Relaxed structures from a DFT study of Al substituting for Si at the (011) twin boundary in C54 TiSi2

They can include metastable forms and reference structures, such as a clean host or a free molecule. Learned potentials proposed many of the starting structures, and made any amorphous part.

A slab (1 Al, 127 Si and 64 Ti atoms), relaxed in r2SCAN with the first 40 atoms held:
192
Lattice="9.5577 5.9227 0 -9.5577 5.9227 0 0 0 36.36" pbc="T T F"
Si 0.636 0.672 14.702
Si -5.349 3.63 14.705
Si -0.57 3.63 14.705
Si 4.209 3.63 14.705
Si -4.143 6.595 14.702
Si 0.636 6.595 14.702
Si 5.415 6.595 14.702
Si -0.57 9.553 14.705
Si -2.964 2.669 15.547
Si 1.815 2.669 15.547
Si -6.527 5.633 15.548
Si -1.748 5.633 15.548
Si 3.031 5.633 15.548
Si 7.81 5.633 15.548
Si -2.964 8.592 15.547
Si 1.815 8.592 15.547
Ti -0.604 1.732 16.701
Ti -4.108 4.691 16.7
Ti 0.671 4.692 16.7
Ti 5.45 4.691 16.7
Ti -5.383 7.656 16.701
Ti -0.604 7.655 16.701
Ti 4.175 7.655 16.701
Ti 0.671 10.614 16.7
Si -2.963 2.673 17.856
Si 1.816 2.673 17.856
Si -6.526 5.635 17.856
Si -1.747 5.635 17.856
Si 3.032 5.635 17.856
Si 7.811 5.635 17.856
Si -2.963 8.596 17.856
Si 1.816 8.596 17.856
Si 0.637 0.671 18.694
Si -5.348 3.632 18.695
Si -0.569 3.632 18.695
Si 4.21 3.632 18.695
Si -4.142 6.594 18.694
Si 0.637 6.594 18.694
Si 5.416 6.594 18.694
Si -0.569 9.555 18.695
Si -0.212 3.076 6.499
Si 4.567 3.077 6.499
Si -0.212 8.999 6.499
Si 4.567 8.999 6.499
Si -5.429 5.339 6.907
Si -0.65 5.339 6.907
Si 4.128 5.339 6.907
Si -0.65 11.261 6.907
Ti -2.95 4.286 7.748
Ti 1.829 4.286 7.748
Ti 6.608 4.286 7.748
Ti 1.829 10.208 7.748
Ti -1.766 1.412 7.802
Ti -6.545 7.335 7.802
Ti -1.766 7.335 7.802
Ti 3.012 7.335 7.802
Si -8.889 6.335 8.735
Si -4.11 6.335 8.735
Si 0.669 6.335 8.735
Si 5.447 6.335 8.735
Si -5.332 3.396 8.819
Si -0.553 3.396 8.819
Si 4.226 3.396 8.819
Si -0.553 9.319 8.819
Si -2.966 2.44 9.728
Si 1.812 2.44 9.728
Si -6.502 5.354 9.727
Si -1.723 5.354 9.727
Si 3.056 5.354 9.727
Si 7.835 5.354 9.727
Si -2.966 8.363 9.728
Si 1.813 8.363 9.728
Ti -0.564 1.477 10.704
Ti -4.131 4.471 10.729
Ti 0.648 4.471 10.729
Ti 5.427 4.471 10.729
Ti -5.343 7.4 10.704
Ti -0.564 7.4 10.704
Ti 4.215 7.4 10.704
Ti 0.648 10.393 10.729
Si -1.752 3.527 11.686
Si 3.027 3.527 11.686
Si -7.726 6.507 11.669
Si -2.947 6.507 11.669
Si 1.832 6.507 11.669
Si 6.61 6.507 11.669
Si -1.752 9.45 11.686
Si 3.027 9.45 11.686
Si 0.622 2.517 12.719
Si -5.333 5.48 12.723
Si -0.554 5.48 12.724
Si 4.225 5.48 12.723
Si -4.157 8.44 12.719
Si 0.622 8.44 12.719
Si 5.401 8.44 12.719
Si -0.554 11.403 12.723
Ti -1.749 1.593 13.671
Ti -2.965 4.554 13.672
Ti 1.814 4.554 13.672
Ti 6.593 4.554 13.672
Ti -6.528 7.516 13.671
Ti -1.749 7.516 13.671
Ti 3.03 7.516 13.671
Ti 1.814 10.476 13.672
Ti -1.743 1.594 19.727
Ti -2.966 4.557 19.727
Ti 1.813 4.557 19.727
Ti 6.593 4.555 19.727
Ti -6.523 7.517 19.727
Ti -1.745 7.518 19.73
Ti 3.035 7.517 19.728
Ti 1.813 10.478 19.728
Si 0.625 2.529 20.68
Si -5.333 5.487 20.681
Si -0.555 5.489 20.683
Si 4.224 5.488 20.681
Si -4.155 8.45 20.685
Si 0.623 8.449 20.685
Si 5.404 8.452 20.681
Si -0.557 11.407 20.682
Si -1.755 3.541 21.721
Si 3.024 3.539 21.722
Si -7.735 6.495 21.72
Si -2.957 6.499 21.725
Si 1.824 6.497 21.724
Si 6.601 6.499 21.717
Si -1.761 9.456 21.729
Si 3.025 9.462 21.723
Ti -0.559 1.502 22.674
Ti -4.151 4.46 22.679
Ti 0.628 4.46 22.678
Ti 5.409 4.461 22.677
Ti -5.34 7.418 22.681
Ti -0.56 7.421 22.687
Ti 4.217 7.421 22.676
Ti 0.632 10.38 22.678
Si -2.95 2.425 23.632
Si 1.826 2.426 23.631
Si -6.534 5.377 23.64
Si -1.758 5.38 23.642
Si 3.024 5.376 23.641
Si 7.808 5.389 23.624
Si 1.832 8.343 23.639
Si -2.966 8.358 23.681
Si 0.635 0.457 24.665
Si -5.331 3.434 24.682
Si -0.549 3.434 24.686
Si 4.223 3.436 24.683
Si -4.145 6.369 24.669
Si 0.641 6.373 24.673
Si 5.411 6.386 24.658
Si -0.555 9.365 24.683
Ti -1.738 1.403 25.624
Ti 6.625 4.391 25.626
Ti -6.549 7.306 25.615
Ti -1.711 7.308 25.63
Ti 3.043 7.328 25.635
Ti -2.947 4.335 25.661
Ti 1.828 4.335 25.664
Ti 1.83 10.264 25.659
Si 0.675 2.284 26.636
Si -0.563 5.289 26.648
Si 4.223 5.274 26.628
Si 0.662 8.217 26.634
Si 5.45 8.214 26.621
Si -0.575 11.227 26.63
Si -5.327 5.335 26.667
Al -4.132 8.239 26.677
Si 1.836 6.26 27.543
Si 3.08 3.22 27.619
Si -1.708 3.266 27.636
Si -7.72 6.24 27.556
Si -2.931 6.228 27.562
Si 6.623 6.266 27.559
Si -1.759 9.191 27.593
Si 3.063 9.209 27.628
Ti -0.528 1.22 28.628
Ti -4.127 4.22 28.562
Ti 0.652 4.265 28.56
Ti -0.576 7.154 28.614
Ti 4.215 7.168 28.596
Ti 0.59 10.183 28.564
Ti 5.359 4.348 28.652
Ti -5.37 7.066 28.708
Si -3.104 8.181 29.393
Si 1.74 8.176 29.436
Si -2.978 2.223 29.465
Si 1.759 2.284 29.48
Si 2.253 5.908 29.847
Si -7.465 5.937 29.891
Si -2.616 5.928 29.88
Si 7.091 5.861 29.851

A slab (1 Al, 127 Si and 64 Ti atoms), relaxed in r2SCAN with the first 40 atoms held:
192
Lattice="9.5577 5.9227 0 -9.5577 5.9227 0 0 0 36.36" pbc="T T F"
Si 0.636 0.672 14.702
Si -5.349 3.63 14.705
Si -0.57 3.63 14.705
Si 4.209 3.63 14.705
Si -4.143 6.595 14.702
Si 0.636 6.595 14.702
Si 5.415 6.595 14.702
Si -0.57 9.553 14.705
Si -2.964 2.669 15.547
Si 1.815 2.669 15.547
Si -6.527 5.633 15.548
Si -1.748 5.633 15.548
Si 3.031 5.633 15.548
Si 7.81 5.633 15.548
Si -2.964 8.592 15.547
Si 1.815 8.592 15.547
Ti -0.604 1.732 16.701
Ti -4.108 4.691 16.7
Ti 0.671 4.692 16.7
Ti 5.45 4.691 16.7
Ti -5.383 7.656 16.701
Ti -0.604 7.655 16.701
Ti 4.175 7.655 16.701
Ti 0.671 10.614 16.7
Si -2.963 2.673 17.856
Si 1.816 2.673 17.856
Si -6.526 5.635 17.856
Si -1.747 5.635 17.856
Si 3.032 5.635 17.856
Si 7.811 5.635 17.856
Si -2.963 8.596 17.856
Si 1.816 8.596 17.856
Si 0.637 0.671 18.694
Si -5.348 3.632 18.695
Si -0.569 3.632 18.695
Si 4.21 3.632 18.695
Si -4.142 6.594 18.694
Si 0.637 6.594 18.694
Si 5.416 6.594 18.694
Si -0.569 9.555 18.695
Si -0.133 3.009 6.543
Al -4.127 7.76 6.503
Si -0.294 9.073 6.468
Si 4.383 9.109 6.496
Si 4.058 3.916 6.588
Si -5.397 5.486 6.79
Si -0.635 5.287 6.938
Si -0.684 11.318 6.856
Ti 6.615 4.229 7.686
Ti -2.996 4.341 7.739
Ti 1.84 10.248 7.702
Ti -1.806 1.42 7.8
Ti 1.773 4.285 7.828
Ti 3.205 7.174 7.83
Ti -1.752 7.336 7.783
Ti -6.589 7.44 7.782
Si 0.658 0.426 8.718
Si -4.141 6.376 8.725
Si 0.697 6.362 8.717
Si -5.343 3.385 8.833
Si -0.604 3.398 8.832
Si 5.511 6.326 8.776
Si -0.532 9.326 8.797
Si 4.217 3.436 8.863
Si -2.975 2.441 9.736
Si -6.521 5.381 9.702
Si -1.746 5.379 9.722
Si 7.829 5.356 9.704
Si -2.947 8.358 9.737
Si 1.84 8.362 9.651
Si 1.782 2.439 9.769
Si 3.03 5.343 9.799
Ti -0.565 1.47 10.713
Ti -4.14 4.48 10.723
Ti 0.629 4.486 10.733
Ti -5.348 7.422 10.708
Ti -0.547 7.408 10.694
Ti 4.215 7.407 10.702
Ti 0.652 10.387 10.71
Ti 5.439 4.457 10.752
Si -1.754 3.529 11.686
Si 3.015 3.523 11.702
Si -7.73 6.498 11.67
Si -2.95 6.498 11.685
Si 1.826 6.51 11.682
Si 6.62 6.502 11.663
Si -1.746 9.445 11.685
Si 3.016 9.454 11.667
Si 0.624 2.515 12.722
Si -5.334 5.477 12.723
Si -0.562 5.483 12.726
Si 4.219 5.484 12.723
Si -4.154 8.437 12.721
Si 0.619 8.445 12.718
Si 5.401 8.439 12.719
Si -0.552 11.397 12.719
Ti -1.746 1.594 13.669
Ti -2.966 4.549 13.674
Ti 1.811 4.554 13.679
Ti 6.592 4.554 13.668
Ti -6.528 7.509 13.675
Ti -1.747 7.517 13.675
Ti 3.03 7.517 13.67
Ti 1.815 10.476 13.67
Ti -1.744 1.595 19.729
Ti -2.967 4.556 19.727
Ti 1.813 4.557 19.727
Ti 6.591 4.557 19.727
Ti -6.524 7.518 19.73
Ti -1.744 7.518 19.73
Ti 3.034 7.518 19.729
Ti 1.813 10.48 19.727
Si 0.624 2.529 20.683
Si -5.334 5.488 20.681
Si -0.555 5.488 20.681
Si 4.224 5.488 20.682
Si -4.155 8.452 20.684
Si 0.624 8.452 20.683
Si 5.402 8.452 20.683
Si -0.555 11.41 20.682
Si -1.756 3.541 21.724
Si 3.023 3.541 21.725
Si -7.737 6.497 21.722
Si -2.958 6.497 21.721
Si 1.821 6.497 21.721
Si 6.6 6.497 21.721
Si -1.756 9.464 21.724
Si 3.023 9.463 21.724
Ti -0.562 1.498 22.678
Ti -4.153 4.46 22.681
Ti 0.626 4.46 22.681
Ti 5.405 4.46 22.681
Ti -5.341 7.421 22.678
Ti -0.562 7.421 22.678
Ti 4.217 7.42 22.679
Ti 0.626 10.383 22.681
Si -2.954 2.422 23.635
Si 1.825 2.422 23.635
Si -6.538 5.382 23.639
Si -1.76 5.382 23.639
Si 3.019 5.382 23.639
Si 7.798 5.382 23.64
Si -2.954 8.345 23.635
Si 1.825 8.345 23.635
Si 0.633 0.457 24.668
Si -5.336 3.437 24.684
Si -0.557 3.437 24.684
Si 4.222 3.437 24.684
Si -4.145 6.379 24.667
Si 0.633 6.379 24.668
Si 5.412 6.379 24.668
Si -0.557 9.36 24.684
Ti -1.743 1.41 25.631
Ti -6.522 7.333 25.631
Ti -1.743 7.332 25.631
Ti 3.036 7.333 25.631
Ti -2.955 4.34 25.654
Ti 1.824 4.34 25.655
Ti 6.603 4.34 25.655
Ti 1.823 10.262 25.655
Si 0.665 2.295 26.634
Si -5.355 5.305 26.633
Si -0.576 5.305 26.633
Si 4.202 5.305 26.633
Si -4.114 8.217 26.633
Si 0.665 8.217 26.633
Si 5.443 8.217 26.633
Si -0.576 11.228 26.633
Si -7.723 6.259 27.54
Si -2.944 6.259 27.54
Si 1.835 6.259 27.54
Si 6.613 6.259 27.54
Si -1.721 3.275 27.624
Si 3.058 3.276 27.624
Si -1.721 9.198 27.624
Si 3.058 9.198 27.624
Ti -0.564 1.225 28.611
Ti -4.159 4.274 28.557
Ti 0.621 4.274 28.557
Ti 5.4 4.274 28.557
Ti -5.343 7.148 28.611
Ti -0.564 7.148 28.611
Ti 4.215 7.148 28.611
Ti 0.621 10.197 28.557
Si -3.042 2.278 29.452
Si 1.737 2.277 29.452
Si -3.041 8.2 29.452
Si 1.737 8.2 29.452
Si -7.383 5.938 29.86
Si -2.605 5.939 29.86
Si 2.174 5.939 29.86
Si 6.953 5.939 29.86

A slab (128 Si and 64 Ti atoms), relaxed in r2SCAN with the first 40 atoms held:
192
Lattice="9.5577 5.9227 0 -9.5577 5.9227 0 0 0 36.36" pbc="T T F"
Si 0.636 0.672 14.702
Si -5.349 3.63 14.705
Si -0.57 3.63 14.705
Si 4.209 3.63 14.705
Si -4.143 6.595 14.702
Si 0.636 6.595 14.702
Si 5.415 6.595 14.702
Si -0.57 9.553 14.705
Si -2.964 2.669 15.547
Si 1.815 2.669 15.547
Si -6.527 5.633 15.548
Si -1.748 5.633 15.548
Si 3.031 5.633 15.548
Si 7.81 5.633 15.548
Si -2.964 8.592 15.547
Si 1.815 8.592 15.547
Ti -0.604 1.732 16.701
Ti -4.108 4.691 16.7
Ti 0.671 4.692 16.7
Ti 5.45 4.691 16.7
Ti -5.383 7.656 16.701
Ti -0.604 7.655 16.701
Ti 4.175 7.655 16.701
Ti 0.671 10.614 16.7
Si -2.963 2.673 17.856
Si 1.816 2.673 17.856
Si -6.526 5.635 17.856
Si -1.747 5.635 17.856
Si 3.032 5.635 17.856
Si 7.811 5.635 17.856
Si -2.963 8.596 17.856
Si 1.816 8.596 17.856
Si 0.637 0.671 18.694
Si -5.348 3.632 18.695
Si -0.569 3.632 18.695
Si 4.21 3.632 18.695
Si -4.142 6.594 18.694
Si 0.637 6.594 18.694
Si 5.416 6.594 18.694
Si -0.569 9.555 18.695
Si -0.193 3.044 6.528
Si -0.261 9.056 6.475
Si 4.411 9.069 6.489
Si 4.068 3.83 6.593
Si -4.171 7.782 6.674
Si -5.355 5.436 6.833
Si -0.684 11.308 6.859
Si -0.66 5.314 6.95
Ti 6.597 4.244 7.706
Ti -2.992 4.311 7.744
Ti -1.831 7.362 7.744
Ti 1.839 10.246 7.702
Ti -1.81 1.414 7.799
Ti 1.757 4.285 7.82
Ti 3.187 7.193 7.832
Ti -6.526 7.419 7.786
Si 0.655 0.425 8.709
Si -4.135 6.377 8.726
Si 0.684 6.374 8.706
Si -5.345 3.39 8.823
Si -0.605 3.395 8.83
Si 5.494 6.327 8.775
Si -0.547 9.317 8.796
Si 4.199 3.448 8.893
Si -2.977 2.429 9.739
Si -6.52 5.378 9.706
Si -1.748 5.384 9.71
Si 7.83 5.359 9.704
Si 1.832 8.368 9.651
Si 1.781 2.432 9.755
Si 3.017 5.358 9.787
Si -2.947 8.357 9.77
Ti -0.562 1.471 10.709
Ti -4.14 4.47 10.73
Ti 0.628 4.486 10.724
Ti -5.348 7.419 10.711
Ti -0.555 7.407 10.697
Ti 4.211 7.411 10.703
Ti 0.648 10.387 10.706
Ti 5.439 4.466 10.757
Si -1.754 3.528 11.683
Si 3.012 3.524 11.695
Si -7.731 6.499 11.67
Si -2.95 6.495 11.683
Si 1.82 6.511 11.683
Si 6.623 6.502 11.668
Si -1.743 9.449 11.689
Si 3.013 9.454 11.669
Si 0.623 2.516 12.72
Si -5.336 5.474 12.725
Si -0.56 5.482 12.725
Si 4.217 5.483 12.725
Si -4.153 8.437 12.722
Si 0.618 8.448 12.716
Si 5.401 8.436 12.722
Si -0.549 11.4 12.72
Ti -1.745 1.595 13.67
Ti -2.966 4.549 13.671
Ti 1.811 4.555 13.677
Ti 6.592 4.553 13.669
Ti -6.527 7.509 13.673
Ti -1.747 7.517 13.676
Ti 3.029 7.518 13.669
Ti 1.814 10.476 13.672
Ti -1.744 1.595 19.729
Ti -2.967 4.556 19.727
Ti 1.813 4.557 19.727
Ti 6.591 4.557 19.727
Ti -6.523 7.518 19.73
Ti -1.744 7.518 19.73
Ti 3.035 7.518 19.729
Ti 1.813 10.479 19.727
Si 0.624 2.529 20.683
Si -5.334 5.488 20.681
Si -0.555 5.488 20.681
Si 4.223 5.488 20.682
Si -4.155 8.452 20.683
Si 0.624 8.451 20.683
Si 5.402 8.452 20.683
Si -0.555 11.41 20.682
Si -1.756 3.54 21.724
Si 3.023 3.541 21.725
Si -7.737 6.497 21.722
Si -2.958 6.497 21.721
Si 1.821 6.497 21.721
Si 6.6 6.497 21.721
Si -1.756 9.463 21.724
Si 3.023 9.463 21.724
Ti -0.562 1.498 22.678
Ti -4.153 4.46 22.681
Ti 0.626 4.46 22.681
Ti 5.405 4.46 22.68
Ti -5.341 7.42 22.678
Ti -0.562 7.421 22.678
Ti 4.217 7.42 22.679
Ti 0.626 10.383 22.681
Si -2.954 2.422 23.634
Si 1.825 2.422 23.634
Si -6.538 5.382 23.639
Si -1.759 5.382 23.639
Si 3.019 5.382 23.639
Si 7.798 5.382 23.639
Si -2.954 8.345 23.634
Si 1.825 8.345 23.634
Si 0.633 0.456 24.668
Si -5.335 3.437 24.684
Si -0.557 3.437 24.684
Si 4.222 3.437 24.684
Si -4.145 6.379 24.667
Si 0.633 6.379 24.667
Si 5.412 6.379 24.667
Si -0.557 9.36 24.684
Ti -1.743 1.409 25.63
Ti -6.522 7.332 25.63
Ti -1.743 7.332 25.63
Ti 3.036 7.332 25.63
Ti -2.955 4.339 25.654
Ti 1.824 4.339 25.654
Ti 6.603 4.339 25.655
Ti 1.824 10.262 25.654
Si 0.665 2.294 26.633
Si -5.355 5.305 26.632
Si -0.576 5.305 26.632
Si 4.202 5.304 26.633
Si -4.114 8.217 26.633
Si 0.665 8.217 26.633
Si 5.444 8.217 26.633
Si -0.576 11.227 26.633
Si -7.723 6.259 27.54
Si -2.944 6.259 27.54
Si 1.835 6.259 27.54
Si 6.613 6.259 27.54
Si -1.721 3.275 27.624
Si 3.057 3.275 27.624
Si -1.721 9.198 27.624
Si 3.058 9.198 27.624
Ti -0.564 1.225 28.611
Ti -4.158 4.274 28.557
Ti 0.621 4.274 28.557
Ti 5.4 4.274 28.557
Ti -5.343 7.148 28.611
Ti -0.564 7.148 28.611
Ti 4.215 7.148 28.611
Ti 0.621 10.196 28.557
Si -3.042 2.277 29.452
Si 1.737 2.277 29.451
Si -3.042 8.199 29.451
Si 1.737 8.2 29.451
Si -7.385 5.939 29.86
Si -2.605 5.938 29.86
Si 2.174 5.939 29.86
Si 6.952 5.939 29.86

A slab (1 Al, 127 Si and 64 Ti atoms), relaxed in r2SCAN with the first 40 atoms held:
192
Lattice="9.5577 5.9227 0 -9.5577 5.9227 0 0 0 36.36" pbc="T T F"
Si 0.636 0.672 14.702
Si -5.349 3.63 14.705
Si -0.57 3.63 14.705
Si 4.209 3.63 14.705
Si -4.143 6.595 14.702
Si 0.636 6.595 14.702
Si 5.415 6.595 14.702
Si -0.57 9.553 14.705
Si -2.964 2.669 15.547
Si 1.815 2.669 15.547
Si -6.527 5.633 15.548
Si -1.748 5.633 15.548
Si 3.031 5.633 15.548
Si 7.81 5.633 15.548
Si -2.964 8.592 15.547
Si 1.815 8.592 15.547
Ti -0.604 1.732 16.701
Ti -4.108 4.691 16.7
Ti 0.671 4.692 16.7
Ti 5.45 4.691 16.7
Ti -5.383 7.656 16.701
Ti -0.604 7.655 16.701
Ti 4.175 7.655 16.701
Ti 0.671 10.614 16.7
Si -2.963 2.673 17.856
Si 1.816 2.673 17.856
Si -6.526 5.635 17.856
Si -1.747 5.635 17.856
Si 3.032 5.635 17.856
Si 7.811 5.635 17.856
Si -2.963 8.596 17.856
Si 1.816 8.596 17.856
Si 0.637 0.671 18.694
Si -5.348 3.632 18.695
Si -0.569 3.632 18.695
Si 4.21 3.632 18.695
Si -4.142 6.594 18.694
Si 0.637 6.594 18.694
Si 5.416 6.594 18.694
Si -0.569 9.555 18.695
Si -0.209 3.068 6.501
Si 4.564 3.074 6.501
Si -0.168 8.995 6.49
Si 4.492 9.02 6.462
Si -5.474 5.359 6.838
Si -0.626 5.334 6.882
Si 4.14 5.342 6.91
Si -0.624 11.255 6.897
Ti -2.897 4.2 7.654
Ti 1.843 4.279 7.743
Ti 6.614 4.285 7.74
Ti -6.618 7.359 7.75
Ti 1.849 10.206 7.736
Ti -1.746 1.395 7.808
Ti 3.021 7.339 7.808
Ti -1.703 7.358 7.774
Si -8.888 6.323 8.747
Al -4.114 6.339 8.712
Si 0.68 6.323 8.738
Si 5.458 6.335 8.729
Si 4.242 3.347 8.827
Si -5.3 3.428 8.796
Si -0.549 3.399 8.822
Si -0.539 9.332 8.815
Si -2.954 2.433 9.718
Si 1.817 2.44 9.741
Si 3.072 5.346 9.72
Si -6.462 5.385 9.703
Si -1.763 5.359 9.67
Si 7.836 5.351 9.732
Si -2.956 8.369 9.713
Si 1.821 8.368 9.728
Ti -0.561 1.476 10.706
Ti 0.647 4.476 10.728
Ti 5.43 4.473 10.729
Ti -0.559 7.394 10.696
Ti 4.222 7.412 10.694
Ti 0.653 10.394 10.731
Ti -4.13 4.426 10.77
Ti -5.361 7.428 10.75
Si -2.965 6.509 11.634
Si -1.745 3.534 11.676
Si 3.024 3.541 11.692
Si -7.723 6.508 11.666
Si 1.838 6.51 11.662
Si 6.613 6.508 11.669
Si -1.752 9.444 11.683
Si 3.024 9.455 11.684
Si 0.621 2.519 12.721
Si -5.335 5.483 12.73
Si -0.553 5.483 12.718
Si 4.228 5.487 12.724
Si -4.15 8.448 12.724
Si 0.623 8.438 12.716
Si 5.4 8.432 12.727
Si -0.556 11.402 12.722
Ti -1.749 1.593 13.671
Ti -2.965 4.556 13.662
Ti 1.812 4.558 13.674
Ti 6.596 4.555 13.673
Ti -6.528 7.519 13.669
Ti -1.751 7.513 13.665
Ti 3.03 7.517 13.672
Ti 1.812 10.476 13.672
Ti -1.744 1.595 19.729
Ti -2.966 4.557 19.727
Ti 1.812 4.557 19.727
Ti 6.591 4.557 19.727
Ti -6.523 7.518 19.729
Ti -1.744 7.518 19.729
Ti 3.034 7.518 19.729
Ti 1.812 10.479 19.727
Si 0.624 2.529 20.683
Si -5.334 5.487 20.682
Si -0.556 5.487 20.682
Si 4.223 5.488 20.682
Si -4.155 8.451 20.683
Si 0.624 8.452 20.683
Si 5.402 8.452 20.683
Si -0.555 11.41 20.682
Si -1.756 3.541 21.725
Si 3.023 3.541 21.725
Si -7.737 6.497 21.722
Si -2.958 6.497 21.722
Si 1.821 6.497 21.721
Si 6.6 6.497 21.721
Si -1.756 9.463 21.724
Si 3.023 9.463 21.725
Ti -0.562 1.498 22.678
Ti -4.153 4.46 22.681
Ti 0.626 4.46 22.681
Ti 5.405 4.46 22.681
Ti -5.341 7.421 22.678
Ti -0.562 7.421 22.679
Ti 4.217 7.42 22.679
Ti 0.626 10.383 22.681
Si -2.954 2.422 23.634
Si 1.825 2.422 23.635
Si -6.539 5.382 23.639
Si -1.76 5.382 23.639
Si 3.019 5.382 23.639
Si 7.798 5.382 23.639
Si -2.954 8.345 23.634
Si 1.825 8.345 23.635
Si 0.633 0.457 24.668
Si -5.336 3.437 24.684
Si -0.557 3.437 24.684
Si 4.222 3.437 24.684
Si -4.146 6.379 24.668
Si 0.633 6.379 24.668
Si 5.412 6.379 24.668
Si -0.557 9.36 24.684
Ti -1.743 1.41 25.631
Ti -6.522 7.333 25.631
Ti -1.743 7.333 25.631
Ti 3.036 7.332 25.631
Ti -2.956 4.34 25.655
Ti 1.823 4.34 25.654
Ti 6.602 4.34 25.654
Ti 1.823 10.262 25.654
Si 0.664 2.295 26.633
Si -5.356 5.305 26.633
Si -0.577 5.305 26.633
Si 4.202 5.305 26.633
Si -4.115 8.217 26.633
Si 0.664 8.217 26.633
Si 5.443 8.217 26.634
Si -0.577 11.228 26.633
Si -7.724 6.259 27.54
Si -2.945 6.259 27.54
Si 1.834 6.259 27.54
Si 6.613 6.259 27.54
Si -1.722 3.275 27.624
Si 3.057 3.275 27.624
Si -1.722 9.198 27.624
Si 3.057 9.198 27.624
Ti -0.565 1.225 28.611
Ti -4.159 4.274 28.557
Ti 0.62 4.274 28.557
Ti 5.399 4.274 28.557
Ti -5.344 7.148 28.611
Ti -0.565 7.148 28.611
Ti 4.214 7.148 28.611
Ti 0.62 10.197 28.557
Si -3.042 2.277 29.452
Si 1.737 2.278 29.452
Si -3.042 8.2 29.452
Si 1.737 8.2 29.452
Si -7.385 5.939 29.86
Si -2.605 5.939 29.86
Si 2.173 5.939 29.86
Si 6.952 5.939 29.86
